Relaxed point defects in LaSb2AsLi4Na2 (R3m)

Each is one defect in a periodic cell, named by the atoms that it adds and removes. Nearby atoms may have rearranged, and its site needn't be the most stable one. Unless it was free, the lattice is the bulk crystal's, which may come from another functional.

One As vacancy (As6La7Li28Na14Sb14, charge +3), loosely relaxed in r2SCAN+rVV10:
69
Lattice="9.2789 8.0358 0 -2.3197 12.0537 0 0 5.3572 11.3116" pbc="T T T"
La 2.272 4.015 0.021
La 4.643 8.039 0.002
La -2.286 12.003 0
La 2.344 12.104 0.012
La 0.207 8.144 0.113
La 6.957 11.798 0.118
La 4.409 16.196 0.126
Sb -0.034 5.367 1.891
Sb -0.014 13.383 1.944
Sb 4.662 13.412 1.871
Sb 6.943 17.367 1.884
Sb 4.585 5.386 1.995
Sb 6.937 9.315 1.998
Sb 2.343 9.402 2.002
Li -0.001 2.674 2.705
Li -0.01 10.718 2.696
Li 6.954 14.725 2.686
Li 2.286 6.701 2.804
Li 4.649 10.745 2.792
Li 2.312 14.727 2.754
Li 4.635 18.714 2.757
Na 6.97 20.077 3.746
Na 2.315 4.003 3.856
Na -0.032 8.026 3.87
Na 4.634 8.04 3.878
Na 2.317 12.076 3.865
Na 6.964 12.07 3.876
Na 4.651 16.039 3.871
Li -0.017 5.358 4.896
Li 2.314 9.373 4.918
Li 6.955 9.376 4.914
Li -0.002 13.391 4.888
Li 4.647 13.388 4.893
Li 2.315 17.4 4.909
Li 6.953 17.391 4.896
Sb 2.312 6.694 5.809
Sb 4.635 10.717 5.811
Sb 2.323 14.731 5.807
Sb 6.96 14.726 5.816
Sb -0.021 10.732 5.914
Sb 4.664 18.749 5.885
Sb 6.953 22.748 5.894
Li 6.956 20.094 6.504
Li 4.652 8.007 6.768
Li 0.022 8.062 6.78
Li 2.351 12.05 6.794
Li 6.954 12.087 6.8
Li -0.025 16.078 6.763
Li 4.624 16.051 6.793
Na 0.013 5.493 7.72
Na 2.444 9.304 7.73
Na 4.637 13.397 7.747
Na 0.099 13.458 7.724
Na 6.956 17.299 7.74
Na 2.2 17.35 7.72
Na 4.532 21.484 7.745
Li 0.277 10.573 8.778
Li 4.384 18.593 8.785
Li 6.957 23.072 8.772
Li 2.325 6.695 8.919
Li 4.61 10.75 8.87
Li 6.964 14.688 8.864
Li 2.36 14.754 8.873
As 0.001 8.052 9.607
As 6.957 12.028 9.6
As 2.313 12.091 9.611
As 0.015 16.053 9.603
As 4.687 16.081 9.606
As 2.356 20.106 9.587

One As vacancy (As6La7Li28Na14Sb14, charge +1), relaxed in r2SCAN+rVV10:
69
Lattice="9.2789 8.0358 0 -2.3197 12.0537 0 0 5.3572 11.3116" pbc="T T T"
La 2.298 4.016 0.002
La 4.651 8.038 0.004
La 0.121 8.104 0.071
La 6.954 11.899 0.08
La 4.496 16.149 0.066
Sb -0.016 5.373 1.899
Sb 2.318 9.384 1.946
Sb -0.015 13.383 1.936
Sb 4.646 13.402 1.899
Sb 6.944 17.382 1.901
Sb 4.608 5.362 1.959
Sb 6.942 9.345 1.952
Li -0.002 2.675 2.712
Li -0.013 10.714 2.725
Li 4.637 10.729 2.743
Li 2.31 14.724 2.729
Li 6.953 14.73 2.688
Li 4.631 18.734 2.745
Li 2.303 6.701 2.755
Na 2.313 4.001 3.844
Na 2.311 12.059 3.846
Na 6.958 20.082 3.824
Na -0.019 8.029 3.858
Na 4.638 8.037 3.863
Na 6.964 12.06 3.86
Na 4.649 16.054 3.863
Li -0.009 5.354 4.889
Li 2.308 9.374 4.901
Li 6.959 9.374 4.915
Li -0.009 13.386 4.892
Li 4.639 13.387 4.893
Li 2.314 17.403 4.896
Li 6.953 17.402 4.903
Sb 2.315 6.695 5.811
Sb -0.007 10.714 5.835
Sb 4.636 10.714 5.813
Sb 2.32 14.727 5.811
Sb 6.96 14.727 5.82
Sb 4.645 18.741 5.846
Sb 6.956 22.765 5.841
Li 6.968 20.09 6.726
Li 0.005 8.049 6.788
Li 4.649 8.031 6.788
Li 2.326 12.05 6.785
Li 6.96 12.061 6.797
Li -0.008 16.076 6.774
Li 4.641 16.064 6.797
Na 0.001 5.401 7.744
Na 2.286 17.392 7.737
Na 2.357 9.352 7.754
Na 0.036 13.418 7.76
Na 4.634 13.391 7.756
Na 6.962 17.381 7.777
Na 4.618 21.448 7.777
Li 0.091 10.676 8.848
Li 6.972 22.864 8.846
Li 2.331 6.698 8.897
Li 4.626 10.731 8.876
Li 2.343 14.746 8.879
Li 6.959 14.712 8.872
Li 4.563 18.695 8.857
As 0.01 8.055 9.592
As 6.959 12.043 9.586
As 2.316 12.074 9.593
As 0.022 16.081 9.584
As 4.666 16.072 9.59
As 2.336 20.112 9.584
La -2.307 17.382 11.302
La 2.34 17.432 11.31

One As vacancy (As6La7Li28Na14Sb14, charge +2, atomic moments summing to 0.2 μB), relaxed in r2SCAN+rVV10:
69
Lattice="9.2789 8.0358 0 -2.3197 12.0537 0 0 5.3572 11.3116" pbc="T T T"
La 2.282 4.014 0.02
La 4.642 8.034 0.004
La -2.295 12.011 0.002
La 2.34 12.091 0.013
La 0.162 8.128 0.101
La 6.957 11.844 0.109
La 4.452 16.171 0.107
Sb -0.029 5.373 1.896
Sb -0.016 13.384 1.937
Sb 4.653 13.406 1.89
Sb 6.943 17.375 1.894
Sb 4.603 5.366 1.974
Sb 6.943 9.336 1.971
Sb 2.325 9.39 1.969
Li 0 2.679 2.707
Li -0.011 10.717 2.71
Li 2.31 14.723 2.742
Li 6.952 14.728 2.685
Li 2.297 6.698 2.776
Li 4.639 10.734 2.769
Li 4.634 18.727 2.753
Na 6.966 20.085 3.78
Na 2.315 4.003 3.854
Na -0.021 8.028 3.862
Na 4.636 8.038 3.871
Na 2.313 12.066 3.86
Na 6.962 12.065 3.867
Na 4.65 16.044 3.866
Li -0.012 5.358 4.889
Li 2.31 9.374 4.909
Li 6.956 9.374 4.912
Li -0.006 13.392 4.89
Li 4.642 13.387 4.894
Li 2.314 17.401 4.903
Li 6.954 17.398 4.896
Sb 2.313 6.694 5.813
Sb 4.635 10.714 5.815
Sb 2.323 14.728 5.812
Sb 6.961 14.727 5.818
Sb -0.013 10.725 5.867
Sb 4.655 18.743 5.866
Sb 6.954 22.761 5.865
Li 6.962 20.093 6.609
Li 4.652 8.015 6.779
Li 0.013 8.058 6.779
Li 2.338 12.048 6.791
Li 6.959 12.074 6.799
Li -0.016 16.078 6.769
Li 4.635 16.057 6.797
Na 0.009 5.456 7.728
Na 2.4 9.319 7.742
Na 0.064 13.44 7.741
Na 4.636 13.392 7.749
Na 2.248 17.368 7.732
Na 6.964 17.345 7.751
Na 4.57 21.467 7.754
Li 0.184 10.625 8.809
Li 4.476 18.649 8.822
Li 6.962 22.97 8.807
Li 2.328 6.695 8.91
Li 4.618 10.74 8.872
Li 2.352 14.748 8.876
Li 6.961 14.702 8.867
As 0.004 8.056 9.598
As 6.96 12.035 9.594
As 2.313 12.08 9.601
As 0.017 16.068 9.593
As 4.679 16.077 9.599
As 2.346 20.107 9.585

One Sb vacancy (As7La7Li28Na14Sb13, charge +3), loosely relaxed in r2SCAN+rVV10:
69
Lattice="9.2789 8.0358 0 -2.3197 12.0537 0 0 5.3572 11.3116" pbc="T T T"
La 2.338 4.021 0.015
La 4.595 8.017 0.036
La -2.292 12.014 0.038
La 2.315 12.04 0.001
La 6.962 12.05 0.007
Sb 4.627 5.349 1.938
Sb 2.308 9.375 1.945
Sb 6.947 9.363 1.887
Sb -0.005 13.382 1.922
Sb -0.011 5.364 1.978
Sb 4.638 13.387 1.957
Sb 6.951 17.396 1.981
Li 6.959 14.734 2.146
Li 0 2.691 2.629
Li 2.331 14.709 2.642
Li 2.322 6.695 2.718
Li -0.025 10.704 2.676
Li 4.638 10.701 2.68
Li 4.629 18.76 2.691
Na 2.419 3.939 3.778
Na 0.016 8.047 3.788
Na 4.644 8.032 3.815
Na 2.22 11.997 3.772
Na 6.97 12.016 3.77
Na 4.599 16.079 3.777
Na 6.95 20.206 3.773
Li 0.249 5.213 4.77
Li 4.406 13.243 4.755
Li 6.937 17.685 4.763
Li 2.322 9.383 4.886
Li 6.961 9.355 4.881
Li -0.003 13.382 4.897
Li 2.297 17.41 4.892
Sb 2.263 6.709 5.832
Sb -0.039 10.669 5.828
Sb 4.693 10.751 5.822
Sb 2.375 14.716 5.822
Sb 4.648 18.699 5.827
Sb 6.95 22.801 5.823
Li 4.645 8.038 6.786
Li 2.321 12.045 6.799
Li 0.022 16.055 6.794
Li 6.97 20.1 6.799
Li 4.391 16.206 6.949
Li 0.244 8.181 6.967
Li 6.99 11.772 6.952
Na 0.055 5.337 7.835
Na 2.454 9.45 7.831
Na 0.011 13.384 7.795
Na 4.623 13.369 7.833
Na 6.953 17.445 7.825
Na 2.19 17.491 7.827
Na 4.649 21.275 7.818
Li 0.013 10.714 8.915
Li 4.691 10.727 8.931
Li 2.332 14.74 8.894
Li 6.969 22.746 8.904
Li 2.298 6.735 8.964
Li 4.632 18.71 8.959
Li 6.962 14.718 9.381
As 6.975 12.083 9.545
As 4.686 16.057 9.549
As -0.012 8.027 9.569
As 2.333 12.05 9.587
As 0.028 16.08 9.593
As 2.334 20.102 9.596
As 6.972 20.099 9.628
La 0.043 13.412 11.292
La 4.619 21.447 11.295

One Sb vacancy (As7La7Li28Na14Sb13, charge +1), relaxed in r2SCAN+rVV10:
69
Lattice="9.2789 8.0358 0 -2.3197 12.0537 0 0 5.3572 11.3116" pbc="T T T"
La 2.33 4.028 0.016
La 4.628 8.021 0.023
La 6.957 12.046 0.013
La 6.958 20.066 0.02
Sb 4.621 5.345 1.939
Sb -0.019 5.361 1.949
Sb 2.305 9.366 1.942
Sb 6.951 9.357 1.935
Sb -0.01 13.387 1.941
Sb 6.958 17.398 1.948
Sb 4.626 13.379 1.951
Li 6.956 14.726 2.458
Li -0.005 2.681 2.689
Li 2.315 6.696 2.71
Li -0.006 10.708 2.701
Li 4.64 10.702 2.701
Li 2.321 14.723 2.691
Li 4.634 18.745 2.717
Na 2.346 4.003 3.827
Na -0.01 8.025 3.822
Na 4.642 8.027 3.839
Na 2.307 12.034 3.819
Na 6.966 12.048 3.822
Na 4.639 16.068 3.815
Na 6.967 20.112 3.826
Li 4.595 13.356 4.846
Li 6.959 17.459 4.849
Li 0.053 5.325 4.864
Li 2.317 9.374 4.889
Li 6.969 9.364 4.89
Li 0.012 13.385 4.888
Li 2.317 17.403 4.895
Sb 2.292 6.694 5.821
Sb -0.02 10.692 5.821
Sb 4.669 10.723 5.83
Sb 2.351 14.731 5.827
Sb 4.649 18.707 5.818
Sb 6.958 22.799 5.83
Li 4.635 8.035 6.796
Li 2.326 12.049 6.798
Li 0.007 16.072 6.791
Li 4.579 16.102 6.835
Li 6.964 20.091 6.795
Li 0.067 8.076 6.859
Li 6.964 11.983 6.853
Na 0.007 5.359 7.788
Na 2.36 9.401 7.791
Na 0.009 13.394 7.771
Na 4.636 13.393 7.793
Na 2.291 17.429 7.778
Na 6.956 17.408 7.783
Na 4.644 21.379 7.779
Li 2.317 6.705 8.915
Li 0.006 10.714 8.898
Li 4.661 10.721 8.911
Li 2.33 14.732 8.895
Li 4.648 18.735 8.913
Li 6.968 22.764 8.88
Li 6.957 14.731 9.099
As 0.008 8.04 9.569
As 2.332 12.058 9.585
As 6.961 12.074 9.57
As 0.022 16.08 9.591
As 4.68 16.059 9.569
As 2.339 20.091 9.584
As 6.977 20.104 9.587
La 0.019 13.392 11.305
La 2.326 17.397 11.31
La 4.643 21.441 11.309

One Sb vacancy (As7La7Li28Na14Sb13, charge +2, atomic moments summing to 0.2 μB), relaxed in r2SCAN+rVV10:
69
Lattice="9.2789 8.0358 0 -2.3197 12.0537 0 0 5.3572 11.3116" pbc="T T T"
La 2.343 4.027 0.011
La 4.605 8.014 0.027
La -2.302 12.024 0.019
La 2.314 12.036 -0.001
La 6.966 12.054 0.008
Sb 4.624 5.345 1.94
Sb 2.305 9.37 1.943
Sb 6.948 9.36 1.919
Sb -0.007 13.386 1.937
Sb -0.011 5.364 1.966
Sb 4.629 13.384 1.959
Sb 6.955 17.396 1.97
Li 6.957 14.728 2.299
Li -0.004 2.686 2.663
Li 2.318 6.695 2.717
Li -0.015 10.706 2.693
Li 4.638 10.7 2.693
Li 2.325 14.717 2.677
Li 4.632 18.751 2.708
Na 2.372 3.972 3.812
Na 0 8.035 3.808
Na 4.643 8.027 3.83
Na 2.271 12.005 3.8
Na 6.963 12.032 3.799
Na 4.628 16.071 3.801
Na 6.961 20.159 3.807
Li 0.139 5.273 4.822
Li 4.504 13.302 4.809
Li 6.95 17.568 4.813
Li 2.32 9.373 4.889
Li 6.965 9.361 4.887
Li 0.009 13.382 4.893
Li 2.31 17.403 4.892
Sb 2.278 6.696 5.826
Sb -0.027 10.683 5.824
Sb 4.681 10.737 5.826
Sb 2.361 14.725 5.826
Sb 4.647 18.705 5.821
Sb 6.954 22.801 5.828
Li 4.638 8.034 6.791
Li 2.325 12.049 6.799
Li 0.009 16.063 6.794
Li 6.966 20.096 6.797
Li 0.151 8.126 6.905
Li 6.976 11.886 6.896
Li 4.495 16.152 6.887
Na 0.025 5.351 7.805
Na 2.405 9.425 7.805
Na 0.011 13.389 7.781
Na 4.632 13.387 7.807
Na 6.958 17.43 7.802
Na 2.241 17.451 7.797
Na 4.643 21.333 7.794
Li 2.308 6.718 8.932
Li 0.01 10.715 8.905
Li 4.673 10.726 8.916
Li 2.332 14.735 8.893
Li 4.639 18.723 8.932
Li 6.968 22.757 8.89
Li 6.961 14.725 9.235
As -0.001 8.034 9.567
As 2.332 12.054 9.587
As 6.967 12.078 9.556
As 0.024 16.08 9.591
As 4.683 16.06 9.56
As 2.337 20.097 9.589
As 6.973 20.103 9.604
La 0.034 13.402 11.294
La 4.634 21.445 11.303

One Na vacancy (As7La7Li28Na13Sb14, charge -1), relaxed in r2SCAN+rVV10:
69
Lattice="9.2789 8.0358 0 -2.3197 12.0537 0 0 5.3572 11.3116" pbc="T T T"
La 6.953 12.051 0.005
La 6.955 20.082 0.001
Sb -0.009 5.357 1.934
Sb 4.633 5.352 1.925
Sb 2.299 9.373 1.936
Sb 6.941 9.372 1.944
Sb -0.019 13.385 1.933
Sb 4.623 13.397 1.925
Sb 6.933 17.395 1.925
Li -0.009 2.678 2.708
Li 2.323 6.702 2.719
Li -0.026 10.715 2.72
Li 4.631 10.718 2.715
Li 2.31 14.732 2.688
Li 6.95 14.716 2.707
Li 4.63 18.75 2.703
Na 2.317 4.012 3.841
Na -0.014 8.026 3.841
Na 2.312 12.056 3.841
Na 4.637 16.07 3.823
Na 4.659 8.052 3.888
Na 6.966 12.024 3.888
Na 6.925 20.102 3.888
Li 0.004 5.361 4.897
Li 2.301 9.373 4.889
Li -0.008 13.381 4.89
Li 4.639 13.394 4.885
Li 2.311 17.408 4.886
Li 6.955 17.395 4.893
Li 6.954 9.373 5.173
Sb 2.336 6.707 5.831
Sb -0.02 10.717 5.833
Sb 4.606 10.733 5.8
Sb 2.319 14.729 5.816
Sb 6.962 14.706 5.833
Sb -2.288 14.751 5.803
Sb 4.638 18.708 5.799
Li 0.005 8.038 6.798
Li 2.31 12.057 6.799
Li 0.015 16.085 6.799
Li 4.652 16.057 6.794
Li 4.864 8.165 6.916
Li 6.968 11.811 6.913
Li 6.744 20.215 6.913
Na -0.01 5.338 7.76
Na 2.353 9.37 7.752
Na -0.033 13.387 7.759
Na 4.669 13.363 7.759
Na 2.336 17.446 7.757
Na 6.955 17.442 7.762
Li 4.829 10.613 8.775
Li 4.648 18.954 8.781
Li 6.782 22.666 8.779
Li 2.318 6.692 8.895
Li 0.019 10.712 8.891
Li 2.329 14.735 8.868
Li 6.965 14.75 8.895
As 0.019 8.047 9.587
As 2.343 12.067 9.578
As 6.976 12.106 9.622
As 0.019 16.081 9.582
As 4.656 16.091 9.58
As 2.296 20.078 9.622
As 7.013 20.075 9.622
La 4.642 21.425 11.243
La 2.325 9.387 11.303
La -0.007 13.397 11.302
La 4.641 13.389 11.307
La 2.333 17.41 11.305

One Li vacancy (As7La7Li27Na14Sb14, charge -1), relaxed in r2SCAN+rVV10:
69
Lattice="9.2789 8.0358 0 -2.3197 12.0537 0 0 5.3572 11.3116" pbc="T T T"
La 2.342 4.01 0.004
La 9.274 8.06 0.022
La 2.309 12.028 0.008
La 6.972 12.048 0.002
La 4.64 16.074 -0.001
Sb -0.006 5.354 1.922
Sb 4.632 5.355 1.93
Sb 2.311 9.361 1.93
Sb 6.937 9.374 1.942
Sb -0.015 13.387 1.944
Sb 4.616 13.382 1.938
Sb 6.948 17.414 1.932
Li -0.009 2.661 2.743
Li 2.315 6.693 2.697
Li -0.025 10.723 2.742
Li 4.637 10.708 2.721
Li 2.303 14.724 2.718
Li 6.953 14.738 2.677
Li 4.653 18.759 2.741
Na 2.3 4.038 3.849
Na 0.013 8.035 3.846
Na 4.633 8.009 3.846
Na 4.615 16.061 3.845
Na 2.327 12.026 3.86
Na 6.967 12.075 3.854
Na 6.954 20.09 4.118
Li -0.006 5.388 4.892
Li 2.344 9.35 4.891
Li 6.923 9.393 4.854
Li 0.025 13.403 4.857
Li 4.634 13.385 4.903
Li 2.292 17.388 4.893
Li 6.952 17.373 4.854
Sb -0.001 2.75 5.76
Sb 2.322 6.69 5.843
Sb 0.062 10.675 5.762
Sb 4.652 10.71 5.828
Sb 2.314 14.715 5.823
Sb 6.953 14.738 5.82
Sb 4.581 18.711 5.758
Li -0.042 8.071 6.818
Li 4.704 8.06 6.817
Li 6.969 12.004 6.821
Li 2.273 12.076 6.821
Li 0.001 16.014 6.82
Li 4.693 16.098 6.814
Na -0.442 13.141 7.606
Na 6.957 17.909 7.611
Na 5.077 21.18 7.609
Na 2.339 9.374 7.747
Na 2.325 17.399 7.749
Na 0.002 5.366 7.754
Na 4.634 13.393 7.773
Li 4.775 10.646 8.806
Li 2.2 14.661 8.807
Li 6.97 14.874 8.805
Li 2.33 6.697 8.893
Li 0.072 10.685 8.993
Li 4.59 18.716 9.004
Li 6.966 22.846 9.004
As 0.037 8.062 9.599
As 2.352 12.037 9.592
As 6.995 12.087 9.592
As -0.003 16.089 9.601
As 4.635 16.086 9.586
As 2.347 20.074 9.597
As 6.974 20.101 9.73
La 0.009 13.394 11.307
La 4.646 13.386 11.293

One La vacancy (As7La6Li28Na14Sb14, charge -3), loosely relaxed in r2SCAN+rVV10:
69
Lattice="9.2789 8.0358 0 -2.3197 12.0537 0 0 5.3572 11.3116" pbc="T T T"
La 4.584 15.928 -0.001
Li 7.252 6.863 1.185
Li -0.007 2.408 1.287
Li -0.223 10.837 1.28
Sb 6.821 9.432 1.848
Sb 0.003 5.296 1.914
Sb 4.666 5.385 1.93
Sb 2.267 9.392 1.948
Sb 0.105 13.446 1.867
Sb 6.964 17.28 1.855
Sb 4.613 13.394 2.028
Li 2.312 6.691 2.792
Li 4.58 10.72 2.803
Li 6.976 14.687 2.784
Li 2.336 14.769 2.802
Na 6.932 20.108 3.458
Na 2.093 3.865 3.721
Na 7.158 11.901 3.732
Na 4.865 7.915 3.767
Na -0.024 8.291 3.75
Na 2.08 11.957 3.795
Na 4.681 16.333 3.76
Li -0.013 5.417 4.916
Li 2.395 9.352 4.935
Li 4.617 13.401 4.88
Li 2.254 17.355 4.919
Li 7.018 9.338 4.972
Li -0.078 13.329 4.972
Li 6.968 17.496 4.954
Sb 2.319 6.697 5.708
Sb 6.947 14.758 5.698
Sb 4.676 10.734 5.825
Sb 2.277 14.711 5.831
Sb 6.96 22.771 5.809
Sb 0.028 10.68 5.945
Sb 4.636 18.746 5.897
Li 0.003 7.972 6.701
Li 7.019 12.097 6.681
Li -0.044 16.093 6.672
Li 6.973 19.984 6.732
Li 4.783 8.129 6.788
Li 4.503 16.141 6.778
Li 2.337 12.041 6.868
Na 2.312 9.021 7.871
Na -0.269 13.566 7.883
Na 4.947 13.561 7.852
Na 6.976 17.06 7.875
Na 1.971 17.622 7.882
Na 4.965 21.628 7.918
Na 0.021 5.337 8.02
Li 0.001 10.714 8.815
Li 4.663 10.721 8.808
Li 2.338 14.749 8.799
Li 4.655 18.76 8.75
As 2.349 12.056 9.557
As 4.64 16.098 9.581
As 2.393 20.122 9.58
As 6.971 20.093 9.619
As 0.009 8.191 9.696
As 6.838 11.998 9.699
As 0.158 15.998 9.708
Li 6.968 23.338 10.245
Li 7.469 14.447 10.262
Li -0.687 18.351 10.423
La 2.421 9.474 11.278
La 0.06 13.234 11.29
La 4.483 13.413 11.302
La 2.463 17.432 11.274
La 6.884 17.535 11.295

One interstitial As atom (As8La7Li28Na14Sb14, charge +1), loosely relaxed in r2SCAN+rVV10:
71
Lattice="9.2789 8.0358 0 -2.3197 12.0537 0 0 5.3572 11.3116" pbc="T T T"
La 2.297 4.058 -0.001
La -0.011 8.016 0.002
La 9.227 8.018 0.026
La 7.109 11.957 0.031
La 4.748 7.963 0.061
As 4.22 10.987 0.446
Sb 4.645 5.316 1.936
Sb 4.612 13.371 1.942
Sb 6.947 17.37 1.924
Sb 0.002 5.346 1.953
Sb 7.056 9.29 2.019
Sb 2.293 9.351 1.961
Sb -0.117 13.446 2.046
Li 2.334 6.657 2.711
Li -0.039 10.718 2.719
Li 2.268 14.713 2.725
Li 6.981 14.701 2.655
Li -0.024 2.684 2.839
Li 4.666 18.705 2.759
Li 4.746 10.626 2.992
Na 2.278 12.042 3.813
Na 4.646 16.059 3.82
Na 2.314 4.01 3.866
Na -0.023 8.014 3.862
Na 4.654 7.958 3.864
Na 6.993 12.069 3.882
Na 6.953 20.06 3.885
Li 0.006 5.34 4.908
Li 2.327 9.375 4.903
Li 6.961 9.359 4.914
Li 4.62 13.345 4.918
Li -0.027 13.386 4.916
Li 2.322 17.375 4.881
Li 6.952 17.393 4.893
Sb 2.321 6.689 5.785
Sb 0.001 10.699 5.825
Sb 4.639 10.703 5.846
Sb 2.318 14.71 5.799
Sb 6.954 14.706 5.802
Sb 4.638 18.734 5.823
Sb 6.945 22.756 5.849
Li 4.645 16.061 6.654
Li 0.015 8.017 6.786
Li 4.63 8.027 6.784
Li 6.955 12.036 6.817
Li 2.315 12.062 6.774
Li -0.002 16.063 6.769
Li 6.966 20.081 6.812
Na 2.344 17.384 7.725
Na 6.977 17.407 7.749
Na 0.006 5.295 7.759
Na 2.324 9.421 7.757
Na 0.004 13.404 7.765
Na 4.626 13.382 7.774
Na 4.632 21.4 7.765
Li 2.254 6.738 8.711
Li 7.035 14.683 8.836
Li 0.003 10.723 8.861
Li 4.646 10.728 8.877
Li 2.318 14.735 8.949
Li 4.649 18.731 8.915
Li 6.944 22.738 8.88
As 4.761 16.029 9.324
As -0.063 16.057 9.512
As 2.291 20.162 9.527
As 0.038 8.019 9.563
As 6.983 12.037 9.593
As 2.352 12.078 9.611
As 6.978 20.057 9.606
La 1.816 17.68 11.223
La 4.645 21.404 11.301

One interstitial As atom (As8La7Li28Na14Sb14, charge +3), loosely relaxed in r2SCAN+rVV10:
71
Lattice="9.2789 8.0358 0 -2.3197 12.0537 0 0 5.3572 11.3116" pbc="T T T"
La 2.292 3.995 0.037
La -2.29 12.014 0.016
La 4.635 16.09 0.014
Li 4.629 10.704 0.876
Sb 4.635 5.275 1.972
Sb 0.007 5.378 1.987
Sb 2.352 9.38 1.972
Sb 6.876 9.392 1.965
Sb 4.637 13.307 1.98
Sb -0.068 13.386 1.979
Sb 6.942 17.401 1.957
Li -0.034 10.7 2.746
Li 6.962 14.735 2.747
Li 4.626 18.714 2.745
Li -0.021 2.687 2.769
Li 2.326 6.667 2.765
Li 2.286 14.702 2.784
As 4.626 10.706 3.366
Na 2.31 4.004 3.885
Na 4.637 7.844 3.893
Na -0.019 8.03 3.888
Na 2.152 12.116 3.907
Na 7.099 12.137 3.911
Na 4.646 16.061 3.897
Na 6.943 20.063 3.883
Li 2.293 9.342 4.949
Li 6.952 17.395 4.915
Li 0.036 5.382 4.956
Li 6.964 9.348 4.955
Li -0.07 13.4 4.954
Li 4.628 13.397 4.966
Li 2.321 17.332 4.955
Sb 0.004 10.697 5.844
Sb 4.635 18.735 5.85
Sb 2.336 6.689 5.85
Sb 2.31 14.691 5.866
Sb 6.942 14.713 5.863
Sb 6.929 22.766 5.856
Sb 4.635 10.7 6.039
Li -0.008 8.023 6.812
Li -0.012 16.074 6.809
Li 4.639 16.063 6.829
Li 6.975 20.075 6.797
Li 4.649 7.934 6.869
Li 2.245 12.08 6.876
Li 7.015 12.078 6.891
Na 0.006 5.368 7.794
Na 2.285 9.347 7.819
Na -0.026 13.421 7.793
Na 4.628 13.428 7.836
Na 2.327 17.35 7.795
Na 6.953 17.401 7.761
Na 4.695 21.366 7.827
Li 0.023 10.723 8.844
Li 2.309 6.7 8.852
Li 6.952 14.737 8.941
Li 4.637 18.702 8.939
Li 6.954 22.772 8.9
Li 2.329 14.72 8.969
Li 4.636 10.664 9.059
As 0.019 8.021 9.606
As 2.334 12.028 9.604
As 6.981 12.025 9.631
As -0.023 16.083 9.61
As 2.331 20.093 9.6
As 6.99 20.103 9.61
As 4.648 16.068 9.655
La 4.631 13.172 11.297
La -0.042 13.373 11.301
La 2.117 17.506 11.294
La 7.139 17.491 11.257

One interstitial As atom (As8La7Li28Na14Sb14, charge -1), loosely relaxed in r2SCAN+rVV10:
71
Lattice="9.2789 8.0358 0 -2.3197 12.0537 0 0 5.3572 11.3116" pbc="T T T"
La 4.6 8.045 0.003
La 4.393 16.387 0.032
La 7.129 11.671 0.058
La 2.334 12.061 0.056
Sb 2.263 9.337 1.906
Sb -0.022 13.403 1.937
Sb 6.914 17.458 1.94
Sb 0.024 5.297 1.954
Sb 6.931 9.239 2.049
Sb 4.528 5.392 2.064
Sb 4.523 13.32 2.086
Li 6.879 14.683 2.113
Li -0.001 10.704 2.684
Li 4.619 10.662 2.717
Li -0.013 2.665 2.793
Li 2.251 6.716 2.762
Li 2.286 14.744 2.753
Li 4.594 18.694 2.864
Na -0.139 7.993 3.76
Na 6.922 12.138 3.826
Na 4.717 15.973 3.846
Na 6.976 20.064 3.772
Na 2.303 4.043 3.857
Na 4.605 8.019 3.887
Na 2.307 12.026 3.855
Li 2.281 9.34 4.834
Li 0.007 13.411 4.84
Li -0.009 5.383 4.883
Li 6.963 9.378 4.909
Li 4.627 13.372 4.934
Li 2.341 17.4 4.921
Li 6.95 17.413 4.924
Sb 0.04 10.717 5.739
Sb 2.331 6.712 5.825
Sb 4.654 10.694 5.825
Sb -2.299 14.781 5.762
Sb 2.344 14.75 5.839
Sb 4.654 18.743 5.85
Sb 6.969 14.751 5.873
Li 7.027 20.129 6.552
Li 4.69 8.043 6.823
Li -0.001 8.075 6.751
Li 2.373 12.03 6.777
Li 6.979 12.063 6.788
Li 0.024 16.138 6.79
Li 4.687 16.089 6.826
Na 0.034 5.438 7.746
Na 2.369 9.329 7.73
Na 0.183 13.51 7.654
Na 4.64 13.415 7.787
Na 2.355 17.417 7.8
Na 6.979 17.54 7.82
Na 4.754 21.377 7.799
Li 0.161 10.735 8.773
Li 4.643 10.725 8.783
Li 6.969 14.734 8.786
Li 7.048 22.907 8.78
Li 2.365 6.711 8.91
Li 2.348 14.752 8.964
As 7.399 20.358 8.994
Li 4.608 18.729 9.149
As 0.09 8.021 9.519
As 6.987 12.147 9.53
As 2.394 12.044 9.564
As 4.654 16.023 9.607
As 0.046 16.135 9.58
As 2.296 20.149 9.578
As 6.151 19.628 10.969
La -0.129 13.308 11.237
La 2.32 9.389 11.302
La -2.284 17.394 11.304
